Relaxed structures from a DFT study of interstitial Cr in B4C (Cm)

They can include metastable forms and reference structures, such as a clean host or a free molecule. Learned potentials proposed many of the starting structures, and made any amorphous part.

A periodic cell (B96C24Cr, charge -3, net moment 1 μB), relaxed in r2SCAN with forces of up to 0.18 eV/Å left:
121
Lattice="-4.8622 0 8.8409 -8.7521 -5.594 -0.0004 8.7521 -5.594 0.0004" pbc="T T T"
B -4.37 -2.795 0.021
B 0.888 -9.764 0.537
B 0.897 -6.998 0.522
B 5.255 -6.977 0.532
B 5.413 -4.326 0.541
B -3.465 -4.192 0.511
B 0.903 -4.171 0.497
B 0.88 -1.437 0.51
B -3.612 -6.809 0.573
B -1.894 -7.549 1.298
B -6.329 -6.531 1.323
B 2.404 -6.515 1.348
B -6.31 -4.727 1.321
B 2.449 -4.711 1.304
B -1.967 -3.683 1.344
B -4.922 -7.519 1.432
B -0.541 -4.675 1.423
B -4.908 -3.714 1.441
B 3.946 -3.734 1.374
B -1.977 -1.891 1.357
B 3.826 -7.5 1.454
B -0.542 -6.474 1.456
B -0.529 -0.925 1.462
B -0.483 -10.301 1.626
B -1.79 -9.28 1.797
B 0.996 -4.188 2.239
B -3.398 -9.82 2.337
B -3.387 -6.954 2.271
B 0.954 -7.044 2.272
B -7.664 -4.204 2.275
B -3.393 -4.213 2.274
B -3.417 -1.385 2.291
B 0.995 -1.45 2.258
B -6.852 -5.624 2.769
B 1.852 -5.61 2.773
B -2.534 -2.795 2.802
B -4.336 -8.387 2.886
B -2.585 -8.359 2.935
B -8.629 -5.643 2.939
B 0.063 -5.593 2.904
B -4.343 -2.809 2.918
C 0.952 -8.437 3.072
C -3.234 -5.579 3.102
C 5.474 -5.628 3.146
C 1.126 -2.823 3.052
B -0.577 -8.659 3.222
B -4.585 -5.599 3.528
B -0.217 -2.804 3.538
B 4.13 -5.574 3.583
C -5.917 -5.575 4.047
C 2.781 -5.605 4.07
C -1.55 -2.793 4.077
C -1.639 -8.35 4.203
C -5.041 -8.387 4.34
B -6.762 -8.394 4.359
B 1.834 -8.398 4.412
B -11.141 -5.609 4.435
C -9.401 -5.586 4.412
B -2.387 -5.581 4.429
C -0.658 -5.59 4.41
C -5.108 -2.807 4.389
B 2.803 -6.976 4.938
B -5.861 -6.946 4.863
B -5.949 -4.228 4.94
B 2.84 -4.241 4.922
B -1.55 -9.739 4.969
B -1.505 -7.014 4.979
B -1.525 -4.149 4.957
B -1.509 -1.438 4.952
B -4.389 -9.303 5.715
B -4.356 -7.492 5.7
B -7.32 -7.442 5.729
B -2.978 -10.308 5.848
B -8.758 -6.474 5.767
B -2.959 -6.481 5.845
B -0.019 -6.479 5.797
B -8.788 -4.687 5.784
B -0.018 -4.682 5.777
B -4.448 -3.713 5.774
B 1.397 -3.672 5.785
B -4.436 -1.913 5.764
B 1.371 -7.485 5.864
B -2.987 -4.669 5.851
B -7.385 -3.707 5.865
B -2.975 -0.933 5.854
B -5.761 -6.916 6.561
B 2.927 -4.243 6.634
B -1.48 -9.769 6.706
B -10.197 -7.02 6.701
B -1.469 -6.998 6.712
B 2.872 -6.966 6.702
B -5.9 -4.256 6.723
B -1.463 -4.16 6.709
B -4.949 -8.364 7.122
B -6.781 -8.245 7.141
B -9.332 -5.579 7.235
B -0.59 -5.59 7.249
B -4.99 -2.811 7.203
B -11.135 -5.616 7.315
B -2.393 -5.581 7.316
B -6.782 -2.802 7.33
C -1.373 -8.384 7.543
C -5.813 -5.645 7.514
C 2.959 -5.601 7.511
C -1.3 -2.788 7.544
B -2.718 -8.39 8.037
B -2.642 -2.778 8.028
B -7.156 -6.14 8.109
B 1.645 -5.225 8.221
C -4.062 -8.368 8.507
C -7.402 -7.714 8.53
C -8.45 -5.502 8.549
C -4.009 -2.798 8.482
C 0.281 -5.677 8.553
Cr -6.047 -9.266 8.77
B -9.03 -8.352 8.786
C -11.85 -5.621 8.794
B -4.891 -5.604 8.811
C -3.115 -5.591 8.796
C -7.486 -2.786 8.827
B -4.853 -0.018 8.804

A periodic cell (B252C63Cr, charge +2, net moment 4 μB), relaxed in r2SCAN with forces of up to 0.12 eV/Å left:
316
Lattice="1.4589 0 13.2618 -10.6971 -8.391 -4.4211 10.6971 -8.391 4.4211" pbc="T T T"
B -8.274 -9.141 -3.098
B -8.329 -7.42 -3.066
B -5.329 -9.753 -2.142
B -5.377 -7.012 -2.148
B -4.464 -11.189 -1.629
B -8.899 -8.338 -1.613
B -4.503 -5.592 -1.632
B -6.261 -11.188 -1.509
B -6.297 -5.585 -1.517
C -5.239 -8.388 -1.318
B -2.233 -5.605 -0.863
B -2.197 -11.188 -0.839
B -6.581 -8.365 -0.834
C -3.538 -11.188 -0.335
C -7.931 -8.38 -0.348
C -3.56 -5.595 -0.338
B -0.04 -16.726 -0.013
C -2.645 -13.98 -0.026
B -4.372 -8.39 0.004
C -2.644 -8.397 -0.026
B -0.039 -5.649 -0.014
C -2.648 -2.797 -0.03
B 0.857 -15.304 0.515
B 0.87 -12.615 0.523
B -3.502 -12.546 0.526
B -3.503 -9.829 0.526
B 0.871 -9.761 0.522
B -7.876 -9.742 0.52
B 0.856 -7.072 0.516
B -7.88 -7.018 0.525
B -3.506 -6.956 0.523
B -3.512 -4.234 0.521
B 0.801 -4.23 0.471
B 0.8 -1.363 0.472
B -2.008 -14.87 1.341
B -1.996 -13.078 1.345
B 2.381 -12.087 1.343
B -6.367 -10.285 1.339
B 2.381 -10.29 1.343
B -1.997 -9.298 1.345
B -2.007 -7.507 1.341
B -6.369 -6.494 1.341
B 2.425 -4.844 1.323
B -2.006 -3.7 1.336
Cr 2.098 -2.798 1.323
B -2.005 -1.894 1.335
B -0.591 -15.835 1.432
B -0.574 -12.094 1.432
B -0.574 -10.28 1.432
B -4.947 -9.3 1.432
B -4.949 -7.483 1.432
B 2.367 -6.565 1.357
B -0.592 -6.54 1.431
B -0.612 -4.725 1.428
B -0.611 -0.869 1.428
B 0.924 -15.316 2.279
B -3.433 -12.559 2.274
B 0.941 -12.601 2.272
B 5.324 -12.558 2.271
B -7.805 -9.762 2.268
B -3.434 -9.816 2.275
B 0.943 -9.774 2.271
B 5.323 -9.817 2.272
B 0.923 -7.059 2.28
B -7.808 -7.013 2.271
B -3.433 -6.97 2.272
B 5.321 -6.972 2.271
B -3.434 -4.221 2.273
B 0.869 -4.248 2.304
B 5.368 -4.232 2.278
B 0.87 -1.344 2.304
B -2.561 -13.981 2.791
B 1.82 -11.188 2.79
B -2.561 -8.395 2.791
B 6.194 -8.393 2.789
B 1.798 -5.646 2.808
B -2.556 -2.797 2.784
B 0.021 -11.187 2.9
B -4.355 -8.391 2.902
B 4.4 -8.397 2.904
B -0.006 -5.644 2.916
C 1.063 -13.963 3.108
C -3.304 -11.188 3.101
C 5.451 -11.188 3.099
C -7.678 -8.391 3.094
C 1.063 -8.412 3.108
C -3.303 -5.595 3.096
C 5.458 -5.597 3.103
C 1.091 -2.796 3.096
B -0.278 -2.797 3.544
B -0.277 -13.954 3.591
B -4.646 -11.188 3.576
B 4.106 -11.188 3.574
B -9.022 -8.379 3.569
B -0.278 -8.421 3.592
B 8.464 -8.379 3.558
B -4.647 -5.593 3.572
B 4.116 -5.619 3.587
C -1.618 -13.982 4.083
C -5.988 -11.188 4.079
C 2.768 -11.188 4.079
C -1.618 -8.393 4.083
C 7.137 -8.39 4.083
C -5.984 -5.594 4.08
C 2.766 -5.604 4.073
C -1.598 -2.797 4.076
B 1.944 -13.975 4.422
C 3.678 -13.98 4.394
B -2.433 -11.187 4.419
C -0.699 -11.189 4.392
B 6.316 -11.187 4.419
B -6.809 -8.39 4.415
C -5.077 -8.392 4.393
B 1.944 -8.4 4.421
C 3.678 -8.398 4.394
B -2.441 -5.596 4.42
C -0.71 -5.609 4.401
B 6.325 -5.593 4.425
B 1.956 -2.795 4.439
C 3.69 -2.797 4.393
B -1.561 -12.621 4.943
B 2.82 -12.544 4.945
B -5.935 -9.826 4.939
B -1.559 -9.755 4.942
B 2.818 -9.832 4.946
B 7.186 -9.75 4.941
B -5.936 -6.953 4.939
B -1.567 -7.037 4.947
B 2.819 -6.967 4.945
B 7.189 -7.029 4.945
B -1.558 -4.163 4.943
B 2.819 -4.242 4.94
B -0.049 -15.875 5.762
B 4.328 -13.084 5.763
B -0.046 -12.088 5.759
B -0.046 -10.289 5.758
B -4.422 -9.289 5.759
B 4.327 -9.293 5.763
B -7.381 -7.478 5.848
B -4.427 -7.49 5.762
B 4.329 -7.492 5.762
B -0.05 -6.501 5.763
B -0.05 -4.699 5.761
B 1.37 -3.709 5.848
B 4.33 -3.7 5.76
B 1.371 -1.883 5.849
B -0.051 -0.896 5.76
B 1.372 -14.887 5.852
B 1.376 -13.071 5.854
B -3.002 -12.096 5.852
B 5.747 -12.096 5.854
B -3.001 -10.279 5.852
B 5.748 -10.279 5.854
B -7.382 -9.3 5.85
B 1.376 -9.304 5.854
B 1.373 -7.487 5.852
B -3.006 -6.504 5.854
B 5.747 -6.501 5.853
B -3.004 -4.684 5.852
B 5.751 -4.684 5.853
B -1.481 -12.61 6.688
B 2.894 -12.56 6.693
B -5.862 -9.805 6.689
B -1.479 -9.766 6.687
B 2.893 -9.815 6.694
B 7.265 -9.763 6.693
B -5.86 -6.961 6.688
B -1.486 -7.018 6.693
B 2.891 -6.971 6.691
B 7.262 -7.014 6.693
B -1.484 -4.173 6.69
B 2.891 -4.222 6.689
B 3.767 -13.984 7.209
B -0.602 -11.188 7.205
B -4.988 -8.386 7.211
B 3.767 -8.392 7.209
B -0.61 -5.597 7.208
B 3.765 -2.797 7.206
B 1.971 -13.981 7.323
B -2.392 -11.187 7.314
B 6.344 -11.187 7.325
B -6.788 -8.372 7.314
B 1.971 -8.393 7.323
B 10.692 -8.34 7.338
B -2.408 -5.594 7.323
B 6.342 -5.592 7.323
B 1.969 -2.796 7.318
C -1.345 -13.981 7.514
C -5.688 -11.188 7.51
C 3.025 -11.188 7.518
C -1.345 -8.394 7.514
C 7.394 -8.389 7.517
C -5.731 -5.592 7.516
C 3.019 -5.593 7.515
C -1.354 -2.797 7.512
B 1.682 -11.188 7.992
B -2.688 -8.373 7.975
B 6.05 -8.391 7.994
B 1.675 -5.606 7.99
C 0.343 -11.188 8.496
C -4.026 -8.381 8.491
C 4.713 -8.391 8.501
C 0.338 -5.597 8.498
B -0.481 -13.982 8.836
C 1.25 -13.984 8.812
B -4.819 -11.187 8.828
C -3.09 -11.188 8.81
B 3.891 -11.187 8.839
C 5.623 -11.189 8.815
B -0.481 -8.393 8.836
C 1.25 -8.393 8.813
B 8.256 -8.387 8.841
C 9.986 -8.378 8.821
C -7.535 -8.34 8.796
B -4.861 -5.587 8.836
C -3.128 -5.593 8.815
B 3.888 -5.593 8.835
C 5.62 -5.594 8.814
B -0.489 -2.796 8.835
C 1.244 -2.797 8.809
B -3.933 -12.635 9.344
B -3.932 -9.741 9.345
B 0.387 -15.418 9.36
B 4.762 -12.624 9.364
B 0.395 -12.547 9.357
B 0.393 -9.829 9.358
B 4.764 -9.752 9.363
B 9.137 -9.822 9.365
B -3.989 -7.025 9.363
B 0.388 -6.958 9.359
B 4.76 -7.032 9.361
B 9.132 -6.948 9.367
B -3.986 -4.154 9.362
B 0.382 -4.237 9.356
B 4.763 -4.159 9.359
B 0.383 -1.357 9.355
B 1.897 -14.882 10.18
B 1.901 -13.082 10.178
B -2.444 -12.085 10.181
B 6.272 -12.088 10.182
B -2.444 -10.291 10.181
B 6.273 -10.289 10.182
B 1.9 -9.294 10.178
B 1.897 -7.494 10.18
B -2.479 -6.495 10.183
B 6.269 -6.496 10.183
B -2.48 -4.694 10.183
B 6.275 -4.697 10.18
B 1.891 -3.7 10.172
B 1.891 -1.894 10.172
B -1.058 -14.889 10.269
B -1.041 -13.075 10.269
B 3.32 -12.096 10.272
B 3.321 -10.279 10.272
B -5.328 -10.18 10.267
B -1.042 -9.3 10.268
B 7.692 -9.299 10.273
B -1.057 -7.486 10.269
B 7.692 -7.48 10.275
B -5.428 -6.481 10.274
B 3.315 -6.506 10.268
B 3.316 -4.684 10.271
B -1.06 -3.706 10.269
B -1.059 -1.886 10.269
B 0.456 -15.397 11.106
B 0.466 -12.558 11.107
B 4.836 -12.607 11.112
B 0.465 -9.817 11.108
B 4.838 -9.768 11.111
B 9.212 -9.812 11.112
B 0.458 -6.978 11.105
B 4.835 -7.023 11.11
B 9.213 -6.966 11.112
B 0.455 -4.227 11.106
B 4.836 -4.18 11.109
B 0.456 -1.366 11.105
B 1.336 -13.977 11.623
B 5.712 -11.188 11.63
B 1.336 -8.399 11.623
B 10.087 -8.389 11.629
B 5.708 -5.599 11.632
B 1.318 -2.797 11.603
B -0.461 -13.978 11.742
B 3.915 -11.187 11.744
B -0.461 -8.396 11.742
B 8.29 -8.389 11.744
B 3.908 -5.611 11.735
B -0.471 -2.796 11.74
C 0.597 -11.188 11.933
C 4.966 -8.392 11.938
C 0.573 -5.602 11.928
B 3.621 -2.798 12.24
B 3.621 -13.957 12.401
B 7.998 -11.188 12.407
B 3.62 -8.419 12.401
B 8.009 -5.612 12.396
C 2.282 -13.966 12.914
C 6.662 -11.188 12.918
C 2.282 -8.41 12.914
C 11.035 -8.388 12.919
C 6.671 -5.604 12.912
C 2.304 -2.797 12.893
C 3.191 -11.189 13.237
C 7.568 -8.393 13.236
C 3.163 -5.646 13.217
B 1.456 -11.187 13.259
B 5.836 -8.397 13.257
B 6.709 -9.832 13.784
B 6.709 -6.96 13.783
B 8.216 -9.292 14.604
B 8.219 -7.49 14.604
B 5.266 -13.066 14.692
B 5.266 -9.309 14.692
B 5.269 -7.503 14.695
B 5.369 -3.807 14.687
C 11.27 -8.382 16.349

A periodic cell (B252C63Cr), relaxed in r2SCAN:
316
Lattice="1.4589 0 13.2618 -10.6971 -8.391 -4.4211 10.6971 -8.391 4.4211" pbc="T T T"
B -8.319 -9.296 -3.074
B -8.317 -7.495 -3.076
B -5.372 -9.762 -2.145
B -5.377 -7.023 -2.137
B -4.501 -11.185 -1.628
B -8.883 -8.395 -1.631
B -4.502 -5.601 -1.627
B -6.298 -11.183 -1.518
B -6.3 -5.598 -1.514
C -5.247 -8.393 -1.309
B -2.21 -5.601 -0.851
B -2.215 -11.182 -0.843
B -6.591 -8.39 -0.836
C -3.553 -11.177 -0.337
C -7.935 -8.393 -0.343
C -3.548 -5.595 -0.345
C -2.637 -2.785 -0.069
C -2.641 -13.973 -0.029
B -0.01 -11.184 0.006
B -4.375 -8.382 0.012
C -2.641 -8.385 -0.014
B -0.003 -5.592 0
B 0.869 -15.344 0.523
B 0.863 -12.62 0.526
B -3.501 -12.539 0.522
B -7.886 -9.751 0.522
B -3.503 -9.818 0.532
B 0.868 -9.749 0.528
B -7.883 -7.031 0.52
B 0.87 -7.026 0.525
B -3.503 -6.944 0.539
B -3.509 -4.222 0.484
B 0.867 -4.152 0.523
B 0.871 -1.436 0.521
B -1.996 -14.88 1.337
B -1.994 -13.078 1.344
B 2.379 -12.09 1.339
B -6.372 -10.279 1.341
B 2.38 -10.288 1.341
B -6.372 -6.49 1.346
B 2.378 -6.485 1.342
B 2.376 -4.684 1.346
B -2.002 -3.681 1.312
B -1.991 -1.874 1.298
B -0.575 -15.871 1.427
B -0.575 -12.091 1.437
B -0.575 -10.273 1.44
B -4.947 -9.29 1.439
B -1.996 -9.282 1.351
B -4.948 -7.47 1.446
B -2 -7.481 1.357
B -0.576 -6.5 1.433
B -0.581 -4.681 1.429
B -0.571 -0.902 1.419
B -3.449 -4.221 2.215
B 0.94 -15.361 2.27
B -3.431 -12.555 2.271
B 0.943 -12.609 2.272
B 5.321 -12.569 2.265
B -7.809 -9.763 2.272
B -3.433 -9.802 2.28
B 0.947 -9.764 2.274
B 5.315 -9.798 2.259
B -7.812 -7.016 2.267
B 0.944 -7.013 2.271
B 5.318 -6.959 2.261
B -3.438 -6.944 2.298
B 0.932 -4.167 2.276
B 5.319 -4.216 2.274
B 0.931 -1.423 2.273
B -2.575 -2.748 2.724
B -2.559 -13.981 2.785
B 1.823 -11.189 2.788
B -2.558 -8.38 2.799
B 6.192 -8.376 2.774
B 1.816 -5.587 2.79
B 0.024 -11.187 2.907
B -4.355 -8.375 2.913
B 4.394 -8.38 2.892
B 0.018 -5.596 2.906
C 1.066 -13.986 3.092
C -3.3 -11.183 3.1
C 5.445 -11.18 3.055
C -7.677 -8.391 3.1
C 1.077 -8.386 3.095
C -3.325 -5.568 3.118
C 5.448 -5.59 3.095
C 1.032 -2.792 3.116
B 8.494 -8.369 3.545
B -0.274 -13.987 3.572
B -4.643 -11.178 3.574
B 4.11 -11.192 3.561
B -9.02 -8.388 3.57
B -0.265 -8.407 3.569
B 4.105 -5.589 3.571
B -0.322 -2.839 3.578
B -4.652 -5.331 3.762
C 7.155 -8.358 4.043
C -1.613 -13.99 4.079
C -5.982 -11.186 4.077
C 2.774 -11.19 4.075
C -1.598 -8.41 4.084
C -6.043 -5.618 4.093
C 2.766 -5.588 4.078
C -1.664 -2.813 4.094
B 1.934 -13.99 4.414
C 3.667 -13.988 4.392
B -2.433 -11.192 4.422
C -0.699 -11.196 4.398
B 6.331 -11.178 4.351
B -6.806 -8.393 4.423
C -5.073 -8.39 4.402
B 1.944 -8.389 4.415
C 3.671 -8.38 4.382
B -2.416 -5.651 4.445
C -0.693 -5.609 4.411
B 6.322 -5.581 4.413
Cr -3.646 -3.722 4.38
B 1.932 -2.796 4.424
C 3.671 -2.792 4.391
B -1.563 -12.631 4.945
B 2.805 -12.553 4.938
B -5.934 -9.828 4.945
B -1.556 -9.765 4.949
B 2.817 -9.827 4.935
B 7.218 -9.728 4.871
B -5.94 -6.953 4.942
B 2.817 -6.95 4.937
B 7.193 -7.016 4.931
B 2.821 -4.228 4.941
B -1.528 -7.072 4.963
B -1.531 -4.197 5.006
B 4.316 -13.082 5.747
B 5.751 -10.233 5.734
B 4.325 -9.273 5.729
B -0.057 -15.89 5.755
B 1.366 -14.902 5.843
B 1.364 -13.085 5.845
B -0.052 -12.097 5.764
B 5.733 -12.081 5.763
B -0.046 -10.296 5.766
B -4.428 -9.301 5.767
B 1.379 -9.302 5.849
B -4.424 -7.506 5.769
B 4.328 -7.48 5.751
B -0.025 -6.52 5.779
B 5.749 -6.492 5.84
B -0.011 -4.72 5.789
B 5.75 -4.676 5.847
B 4.329 -3.688 5.758
B -0.053 -0.91 5.761
B -3.004 -12.101 5.854
B -3.003 -10.284 5.858
B -7.377 -9.307 5.852
B -7.377 -7.494 5.859
B 1.387 -7.489 5.851
B -2.958 -6.586 5.885
B 1.387 -3.712 5.859
B 1.371 -1.893 5.856
B -2.935 -4.811 6.014
B 7.271 -9.716 6.605
B -1.488 -12.619 6.693
B 2.879 -12.566 6.684
B -5.865 -9.821 6.695
B -1.481 -9.781 6.698
B 2.898 -9.813 6.683
B -1.448 -7.065 6.711
B -5.863 -6.984 6.696
B 2.897 -6.967 6.686
B 7.259 -7.004 6.684
B -1.418 -4.214 6.743
B 2.901 -4.216 6.69
B 3.758 -13.986 7.215
B -0.613 -11.2 7.213
B 6.211 -11.051 7.157
B -4.988 -8.402 7.214
B 3.772 -8.386 7.197
B -0.556 -5.627 7.232
B 3.768 -2.793 7.208
B 1.961 -13.988 7.311
B -2.409 -11.196 7.325
B -6.784 -8.402 7.326
B 1.977 -8.393 7.321
B 10.713 -8.393 7.317
B 6.34 -5.586 7.318
B 1.973 -2.799 7.324
B -2.358 -5.651 7.38
C -1.358 -13.997 7.515
C -5.732 -11.192 7.523
C 2.983 -11.187 7.503
C -1.339 -8.422 7.539
C 7.377 -8.386 7.496
C 3.032 -5.591 7.509
C -1.361 -2.814 7.524
C -5.752 -5.637 7.556
B 1.648 -11.192 7.985
B -2.69 -8.408 7.998
B 6.036 -8.38 7.989
B 1.7 -5.605 8.004
C 0.322 -11.193 8.512
C -4.032 -8.396 8.501
C 4.7 -8.356 8.501
C 0.37 -5.61 8.526
C 5.506 -10.992 8.581
B -0.486 -13.989 8.837
C 1.248 -13.988 8.808
B -4.863 -11.186 8.843
C -3.129 -11.191 8.819
B 3.864 -11.182 8.823
B -9.235 -8.388 8.835
C -7.505 -8.395 8.817
C 1.255 -8.399 8.824
B 8.246 -8.397 8.827
C 9.988 -8.399 8.807
C -3.116 -5.616 8.836
B 3.888 -5.583 8.839
C 5.621 -5.585 8.815
B -0.483 -2.8 8.841
C 1.25 -2.803 8.813
B -0.476 -8.405 8.856
B -4.858 -5.609 8.852
B 4.731 -9.727 9.341
B 0.388 -15.423 9.359
B -3.992 -12.622 9.367
B 0.389 -12.555 9.364
B 4.828 -12.649 9.362
B -3.985 -9.753 9.366
B 0.391 -9.836 9.377
B 9.134 -9.819 9.364
B -3.987 -7.043 9.375
B 0.397 -6.968 9.378
B 4.754 -7.011 9.361
B 9.126 -6.963 9.358
B -3.983 -4.17 9.37
B 0.394 -4.239 9.368
B 4.762 -4.151 9.362
B 0.391 -1.362 9.355
B 1.9 -14.891 10.181
B 1.909 -13.091 10.174
B -2.48 -12.089 10.187
B 6.285 -10.364 10.154
B -2.477 -10.288 10.188
B 1.902 -9.299 10.196
B 1.904 -7.498 10.192
B -2.478 -6.507 10.199
B 6.268 -6.49 10.182
B -2.476 -4.704 10.191
B 6.27 -4.69 10.182
B 1.899 -3.695 10.185
B 1.9 -1.897 10.177
B -1.057 -14.895 10.267
B -1.056 -13.079 10.272
B 3.341 -12.103 10.26
B -5.432 -10.276 10.275
B 3.322 -10.281 10.269
B -1.051 -9.305 10.287
B 7.68 -9.314 10.269
B -1.051 -7.49 10.285
B 7.682 -7.49 10.267
B -5.432 -6.511 10.281
B 3.317 -6.496 10.275
B 3.318 -4.68 10.272
B -1.052 -3.711 10.27
B -1.056 -1.886 10.265
B 6.305 -12.249 10.513
B 0.461 -15.409 11.107
B 0.467 -12.564 11.11
B 0.464 -9.818 11.126
B 4.868 -9.776 11.089
B 9.204 -9.826 11.111
B 0.467 -6.975 11.122
B 4.833 -7.013 11.111
B 9.204 -6.978 11.107
B 0.465 -4.218 11.113
B 4.835 -4.169 11.112
B 0.466 -1.372 11.101
B 4.786 -12.631 11.186
B 1.334 -13.987 11.626
B 1.342 -8.395 11.64
B 10.078 -8.4 11.627
B 5.709 -5.59 11.628
B 1.338 -2.793 11.625
B -0.462 -13.984 11.739
B 5.669 -11.2 11.701
B 8.279 -8.398 11.736
B 3.912 -5.589 11.744
B -0.453 -2.794 11.725
B 3.898 -11.188 11.758
B -0.457 -8.392 11.757
C 0.587 -11.194 11.944
C 4.97 -8.4 11.92
C 0.592 -5.593 11.938
B 3.606 -14.004 12.442
B 7.996 -11.189 12.438
B 3.627 -8.397 12.404
B 7.997 -5.592 12.413
B 3.621 -2.796 12.415
C 2.264 -13.981 12.927
C 2.293 -8.388 12.928
C 11.032 -8.393 12.913
C 6.657 -5.587 12.917
C 2.281 -2.795 12.919
C 6.659 -11.18 12.953
C 3.177 -11.181 13.239
C 7.562 -8.385 13.228
C 3.187 -5.588 13.238
B 5.828 -8.383 13.25
B 6.705 -9.811 13.789
B 6.704 -6.947 13.775
B 8.215 -9.281 14.598
B 8.213 -7.483 14.592
B 5.264 -13.084 14.695
B 5.257 -9.288 14.686
B 5.259 -7.471 14.684
B 5.261 -3.701 14.697
C 11.3 -8.394 16.352
